Relaxed structures from a DFT study of atomic N adsorbed on Si-terminated TiSi(210) (axes b < c < a)

They can include metastable forms and reference structures, such as a clean host or a free molecule. Learned potentials proposed many of the starting structures, and made any amorphous part.

A slab (NSi32Ti32), relaxed in rev-vdW-DF2 with the first 36 atoms held:
65
Lattice="10.9641 0 0 -4.5495 8.8918 0 0 0 22.5" pbc="T T F"
Si -0.157 1.901 6
Si 4.657 3.206 6
Si -2.432 6.347 6
Si 2.382 7.652 6
Ti 2.087 3.151 6.142
Ti 6.984 4.295 6.142
Ti -0.188 7.597 6.142
Ti 4.709 8.741 6.142
Ti 1.447 0.019 6.636
Ti 6.344 1.162 6.636
Ti -0.828 4.465 6.636
Ti 4.069 5.608 6.636
Si 3.774 1.107 6.778
Si 8.588 2.413 6.778
Si 1.499 5.553 6.778
Si 6.313 6.859 6.778
Si 8.401 0.67 8.426
Si 2.251 1.975 8.426
Si 6.126 5.116 8.426
Si -0.024 6.421 8.426
Ti -0.319 1.92 8.568
Ti 4.578 3.064 8.568
Ti -2.594 6.366 8.568
Ti 2.303 7.51 8.568
Ti 7.73 3.234 9.062
Ti 1.663 4.377 9.062
Ti 5.455 7.68 9.062
Ti -0.612 8.823 9.062
Si 6.182 1.181 9.204
Si -0.907 4.322 9.204
Si 3.907 5.627 9.204
Si -3.182 8.768 9.204
Si -0.155 0.744 10.852
Si 3.72 3.885 10.852
Si -2.43 5.19 10.852
Si 1.445 8.331 10.852
Ti 8.232 0.709 11.028
Ti 2.177 1.818 11.031
Ti 5.958 5.133 11.035
Ti -0.103 6.269 11.043
Ti 5.323 1.997 11.515
Ti -0.746 3.152 11.498
Ti 3.046 6.435 11.496
Ti -3.021 7.577 11.508
Si 7.624 3.132 11.644
Si 1.519 4.348 11.624
Si 5.353 7.575 11.602
Si -0.76 8.789 11.627
Ti -2.514 5.1 13.337
Ti 3.614 3.914 13.35
Si 3.846 8.276 13.377
Ti 1.286 8.35 13.355
Ti -0.29 0.68 13.467
Si 1.348 2.745 13.47
Si 6.175 3.907 13.536
Si -0.983 7.17 13.533
Ti 2.942 0.829 13.777
Ti 7.929 1.883 13.843
Ti 0.679 5.288 13.78
Ti 5.593 6.345 13.752
Si 5.233 1.823 14.211
Si 2.969 6.259 14.197
Si -3.224 7.64 14.194
Si -0.882 3.338 14.255
N 9.593 1.708 14.761

A slab (NSi32Ti32), relaxed in rev-vdW-DF2 with the first 36 atoms held:
65
Lattice="10.9641 0 0 -4.5495 8.8918 0 0 0 22.5" pbc="T T F"
Si -0.157 1.901 6
Si 4.657 3.206 6
Si -2.432 6.347 6
Si 2.382 7.652 6
Ti 2.087 3.151 6.142
Ti 6.984 4.295 6.142
Ti -0.188 7.597 6.142
Ti 4.709 8.741 6.142
Ti 1.447 0.019 6.636
Ti 6.344 1.162 6.636
Ti -0.828 4.465 6.636
Ti 4.069 5.608 6.636
Si 3.774 1.107 6.778
Si 8.588 2.413 6.778
Si 1.499 5.553 6.778
Si 6.313 6.859 6.778
Si 8.401 0.67 8.426
Si 2.251 1.975 8.426
Si 6.126 5.116 8.426
Si -0.024 6.421 8.426
Ti -0.319 1.92 8.568
Ti 4.578 3.064 8.568
Ti -2.594 6.366 8.568
Ti 2.303 7.51 8.568
Ti 7.73 3.234 9.062
Ti 1.663 4.377 9.062
Ti 5.455 7.68 9.062
Ti -0.612 8.823 9.062
Si 6.182 1.181 9.204
Si -0.907 4.322 9.204
Si 3.907 5.627 9.204
Si -3.182 8.768 9.204
Si -0.155 0.744 10.852
Si 3.72 3.885 10.852
Si -2.43 5.19 10.852
Si 1.445 8.331 10.852
Ti 8.229 0.686 11.034
Ti 2.177 1.821 11.032
Ti 5.949 5.132 11.034
Ti -0.1 6.271 11.042
Ti 5.325 1.998 11.486
Ti -0.741 3.144 11.509
Ti 3.039 6.452 11.493
Ti -3.02 7.592 11.511
Si 7.642 3.118 11.601
Si 1.521 4.351 11.622
Si 5.358 7.566 11.64
Si -0.757 8.797 11.624
Ti -2.446 5.069 13.348
Ti -0.202 0.637 13.353
Si 6.243 3.872 13.402
Ti 1.314 8.406 13.359
Si 1.313 2.729 13.522
Ti 3.604 4 13.455
Si -0.968 7.196 13.536
Si 3.909 8.405 13.459
Ti 0.592 5.258 13.738
Ti 2.939 0.825 13.773
Ti 7.864 1.904 13.779
Ti 5.534 6.324 13.863
Si 5.24 1.855 14.178
Si -0.935 3.162 14.191
Si 2.799 6.401 14.23
Si -3.205 7.633 14.194
N 4.154 5.366 14.764
